Relaxed structures: Pnma GdGaO3(100) on Fm-3m NaBr(110)

2 cells of GdGaO3(100) on 3 of NaBr(110), with [010] along [1-1-2]; the film is strained by −3.5% and −4.8% in the plane and +4.3% along its normal. The learned potential PET-MAD placed the film on the substrate, for up to three pairs of terminations. DFT then relaxed up to 6 Å on each side of the interface, with the rest of the substrate held and the rest of the film rigid, and the same atoms of each slab alone.

The interface (27 Br, 28 Ga, 28 Gd, 27 Na and 84 O atoms), relaxed in r2SCAN+rVV10:
194
Lattice="4.165 5.8901 0 -8.3299 5.8901 0 0 0 51.2" pbc="T T F"
Br -4.158 2.943 6.619
Br 0.007 2.943 6.619
Br -4.158 8.834 6.619
Na -4.169 5.89 6.847
Na -0.004 5.89 6.847
Na 4.161 5.89 6.847
Na -2.075 2.946 8.651
Na -6.24 8.836 8.651
Na -2.075 8.836 8.651
Br -6.249 5.889 8.779
Br -2.084 5.889 8.779
Br 2.081 5.889 8.779
Br -4.164 2.944 10.812
Br 0.001 2.944 10.812
Br -4.164 8.834 10.812
Na -4.168 5.889 10.863
Na -0.003 5.889 10.863
Na 4.162 5.889 10.863
Na -2.083 2.945 12.915
Na 2.082 2.945 12.915
Br -6.247 5.89 12.915
Br -2.083 5.89 12.915
Br 2.083 5.89 12.915
Na -2.083 8.835 12.915
Na 0 0 14.998
Br -4.165 2.945 14.998
Br 0 2.945 14.998
Na -4.165 5.89 14.998
Na 0 5.89 14.998
Br -4.165 8.835 14.998
Na -2.083 2.945 17.08
Na 2.082 2.945 17.08
Br -6.247 5.89 17.08
Br -2.083 5.89 17.08
Br 2.083 5.89 17.08
Na -2.083 8.835 17.08
Br -4.168 8.784 19.065
Br -0.016 2.881 19.202
Na -0.005 5.834 19.212
Na -4.09 5.851 19.242
Br 0.071 8.783 19.155
Na -4.212 11.712 19.152
Br -6.303 5.76 21.148
Na -1.994 8.698 21.092
Na -6.248 8.701 21.16
Na -2.043 2.88 21.312
Br -1.915 5.776 21.416
Br 1.985 5.796 21.434
Br -4.062 8.551 22.873
Na -4.147 11.167 23.183
Br -4.166 3.314 23.266
Br 0.167 2.267 23.577
Na -4.783 6.076 23.581
Na 0.059 6.005 23.778
O -1.137 4.954 25.555
O 0.755 7.383 25.619
O -3.435 10.666 25.551
O -5.36 7.722 25.663
Gd -3.01 3.703 25.914
O -4.933 5.161 25.978
Gd -7.353 6.927 26.031
O 1.663 4.857 26.143
O -2.63 7.96 26.195
Ga -2.048 9.73 26.455
O -1.105 2.442 26.553
Ga 0.079 3.971 26.602
Ga -4.059 6.776 26.598
Ga 2.051 6.625 26.689
Gd -4.95 9.566 26.849
Gd -0.942 6.748 26.944
O -2.951 5.511 27.636
O -0.445 9.033 27.615
O 1.208 2.604 27.694
O 3.674 6.105 27.677
O -2.859 9.967 28.246
O -0.434 4.633 28.332
O -4.603 7.474 28.32
O 1.231 6.96 28.373
Gd -0.8 2.237 28.941
Gd -4.914 5.109 28.924
O -1.356 7.035 29.222
O -5.42 9.912 29.177
Ga -1.943 5.261 29.405
Ga -6.108 8.168 29.376
Ga 0.127 8.173 29.406
Ga -4.012 11.14 29.364
O -2.577 3.483 29.558
O -6.696 6.387 29.566
Gd 1.137 5.265 29.885
Gd -3.1 8.277 29.871
O 0.738 2.903 30.527
O -3.448 5.845 30.534
O 3.237 6.444 30.521
O -0.939 9.4 30.526
O -0.927 4.966 31.17
O 0.72 7.316 31.167
O -5.092 7.911 31.17
O -3.445 10.261 31.167
Gd -3.056 3.817 31.83
Gd -7.221 6.762 31.83
O 1.653 4.912 32.096
O -2.512 7.857 32.096
Ga 0.161 3.75 32.286
Ga -4.004 6.695 32.286
Ga 2.243 6.695 32.286
Ga -1.922 9.64 32.286
O -1.33 2.587 32.476
O -5.495 5.532 32.476
Gd -0.787 6.63 32.74
Gd -4.952 9.575 32.74
O 1.248 2.534 33.402
O -2.917 5.479 33.402
O 3.769 6.073 33.403
O -0.396 9.018 33.403
O -0.396 4.602 34.049
O -4.561 7.547 34.049
O 1.248 6.95 34.052
O -2.917 9.895 34.052
Gd -0.786 2.211 34.714
Gd -4.951 5.156 34.714
O 2.835 4.06 34.978
O -1.33 7.005 34.978
Ga -1.92 5.222 35.166
Ga -6.085 8.167 35.166
Ga 0.162 8.168 35.166
Ga -4.003 11.113 35.166
O -2.511 3.439 35.358
O -6.676 6.384 35.358
Gd 1.109 5.288 35.623
Gd -3.055 8.233 35.623
O 0.72 2.899 36.285
O -3.445 5.844 36.285
O 3.24 6.438 36.283
O -0.925 9.383 36.283
O -0.927 4.966 36.934
O 0.72 7.316 36.931
O -5.092 7.911 36.934
O -3.445 10.261 36.931
Gd -3.056 3.817 37.594
Gd -7.221 6.762 37.594
O 1.653 4.912 37.86
O -2.512 7.857 37.86
Ga 0.161 3.75 38.05
Ga -4.004 6.695 38.05
Ga 2.243 6.695 38.051
Ga -1.922 9.64 38.051
O -1.33 2.587 38.24
O -5.495 5.532 38.24
Gd -0.787 6.63 38.504
Gd -4.952 9.575 38.504
O 1.248 2.534 39.166
O -2.917 5.479 39.166
O 3.769 6.073 39.167
O -0.396 9.018 39.167
O -0.4 4.618 39.789
O 1.241 6.929 39.791
O -4.565 7.563 39.789
O -2.924 9.874 39.791
Gd -0.788 2.212 40.438
Gd -4.953 5.157 40.438
O 2.85 4.059 40.749
O -1.315 7.004 40.749
Ga -1.909 5.205 40.925
Ga -6.074 8.15 40.925
Ga 0.185 8.164 40.924
Ga -3.98 11.109 40.924
O -2.506 3.429 41.139
O -6.671 6.374 41.139
Gd 1.086 5.304 41.387
Gd -3.079 8.249 41.387
O 0.731 2.916 41.964
O -3.434 5.861 41.964
O 3.219 6.434 41.963
O -0.946 9.379 41.963
O -0.887 4.946 42.638
O 0.768 7.285 42.637
O -5.052 7.891 42.638
O -3.397 10.23 42.637
Gd -2.973 3.761 43.434
Gd -7.138 6.706 43.434
Ga 0.21 3.578 43.699
Ga -3.955 6.523 43.699
Ga 2.424 6.709 43.696
Ga -1.741 9.654 43.696
O 1.367 5.108 43.894
O -2.797 8.053 43.894
O -1.308 2.582 44.134
O -5.473 5.527 44.134
Gd -0.879 6.698 44.156
Gd -5.044 9.643 44.156
O 1.499 2.605 44.669
O -2.666 5.551 44.669
O 3.769 5.819 44.666
O -0.396 8.764 44.666

The strained slab of Pnma GdGaO3(100) alone (28 Ga, 28 Gd and 84 O atoms), relaxed in r2SCAN+rVV10:
140
Lattice="4.165 5.8901 0 -8.3299 5.8901 0 0 0 33.6" pbc="T T F"
O -1.17 4.796 7.255
O 0.753 7.516 7.255
O -5.336 7.74 7.255
O -3.411 10.462 7.255
Gd -3.04 3.74 7.68
Gd -7.206 6.686 7.679
O -0.876 2.21 7.811
O 1.622 4.861 7.817
O -5.039 5.154 7.81
O -2.544 7.807 7.818
Ga 0.117 3.822 8.204
Ga 2.1 6.627 8.204
Ga -4.048 6.766 8.203
Ga -2.064 9.573 8.204
Gd -0.84 6.603 8.515
Gd -5.005 9.547 8.515
O 1.221 2.502 9.309
O -2.944 5.447 9.31
O 3.712 6.026 9.309
O -0.453 8.97 9.31
O -0.424 4.484 9.944
O 1.296 6.917 9.944
O -4.589 7.428 9.944
O -2.869 9.863 9.944
Gd -0.748 2.12 10.568
Gd -4.913 5.065 10.568
O -1.285 6.916 10.835
O -5.45 9.861 10.834
Ga -1.922 5.163 11.021
Ga -6.087 8.108 11.021
Ga 0.155 8.102 11.023
Ga -4.01 11.047 11.022
O -2.534 3.382 11.189
O -6.699 6.327 11.189
Gd 1.118 5.218 11.504
Gd -3.047 8.164 11.504
O 0.743 2.824 12.164
O -3.422 5.769 12.165
O 3.248 6.374 12.163
O -0.917 9.319 12.163
O -0.911 4.89 12.802
O 0.737 7.24 12.799
O -5.076 7.835 12.802
O -3.428 10.185 12.799
Gd -3.039 3.741 13.462
Gd -7.204 6.686 13.462
O 1.669 4.836 13.728
O -2.496 7.781 13.728
Ga 0.177 3.675 13.918
Ga -3.988 6.62 13.918
Ga 2.259 6.619 13.918
Ga -1.906 9.564 13.918
O -1.314 2.511 14.107
O -5.479 5.456 14.107
Gd -0.771 6.554 14.372
Gd -4.936 9.499 14.372
O 1.264 2.459 15.033
O -2.9 5.404 15.033
O 3.785 5.997 15.034
O -0.379 8.942 15.034
O -0.38 4.526 15.681
O 1.264 6.874 15.684
O -4.545 7.471 15.681
O -2.901 9.819 15.684
Gd -0.769 2.135 16.345
Gd -4.934 5.08 16.345
O -1.313 6.929 16.61
O -5.478 9.874 16.61
Ga -1.904 5.146 16.798
Ga -6.069 8.091 16.798
Ga 0.178 8.092 16.797
Ga -3.987 11.037 16.797
O -2.494 3.363 16.989
O -6.659 6.308 16.989
Gd 1.126 5.212 17.255
Gd -3.039 8.157 17.255
O 0.736 2.824 17.917
O -3.429 5.769 17.917
O 3.257 6.362 17.915
O -0.908 9.307 17.915
O -0.911 4.89 18.566
O 0.737 7.24 18.563
O -5.076 7.835 18.566
O -3.428 10.185 18.563
Gd -3.039 3.741 19.226
Gd -7.204 6.686 19.226
O 1.669 4.836 19.492
O -2.496 7.781 19.492
Ga 0.177 3.675 19.682
Ga -3.988 6.62 19.682
Ga 2.259 6.619 19.682
Ga -1.906 9.564 19.682
O -1.314 2.511 19.872
O -5.479 5.456 19.872
Gd -0.771 6.554 20.136
Gd -4.936 9.499 20.136
O 1.264 2.459 20.797
O -2.9 5.404 20.797
O 3.785 5.997 20.799
O -0.379 8.942 20.799
O -0.383 4.542 21.42
O 1.257 6.853 21.423
O -4.548 7.487 21.42
O -2.908 9.798 21.423
Gd -0.772 2.136 22.07
Gd -4.937 5.081 22.07
O -1.299 6.928 22.38
O -5.464 9.873 22.38
Ga -1.893 5.129 22.557
Ga -6.058 8.074 22.557
Ga 0.201 8.088 22.556
Ga -3.964 11.033 22.556
O -2.49 3.353 22.771
O -6.655 6.298 22.771
Gd 1.102 5.228 23.018
Gd -3.063 8.173 23.018
O 0.748 2.841 23.596
O -3.417 5.786 23.596
O 3.235 6.358 23.594
O -0.93 9.303 23.594
O -0.87 4.87 24.27
O 0.784 7.209 24.269
O -5.035 7.815 24.27
O -3.381 10.154 24.269
Gd -2.957 3.685 25.066
Gd -7.122 6.63 25.066
Ga 0.226 3.502 25.33
Ga -3.939 6.447 25.33
Ga 2.44 6.633 25.328
Ga -1.725 9.579 25.328
O 1.384 5.032 25.525
O -2.781 7.977 25.525
O -1.292 2.506 25.766
O -5.457 5.451 25.766
Gd -0.863 6.622 25.788
Gd -5.028 9.567 25.788
O 1.516 2.53 26.3
O -2.649 5.475 26.3
O 3.786 5.743 26.297
O -0.379 8.688 26.297
